Relaxed surfaces of Hf2Al4C5 (R-3m)

Miller indices refer to the conventional cell with roughly a = 3.3 Å, c = 40.8 Å. A slab's termination, or an adsorbate's site, needn't be the most stable one. Unless it was free, the lattice is the bulk crystal's, which may come from another functional.

A (0001) slab (4 Al, 5 C and 2 Hf atoms), relaxed in r2SCAN:
11
Lattice="3.3197 0 0 -1.6598 2.8749 0 0 0 26.7683" pbc="T T F"
Al 0 0 7.593
C 0 1.917 7.805
Al 0 1.917 9.762
C 0 0 10.677
Hf 1.66 0.958 12.051
C 0 1.917 13.384
Hf 0 0 14.717
C 1.66 0.958 16.091
Al 0 1.917 17.006
C 0 1.917 18.963
Al 1.66 0.958 19.175
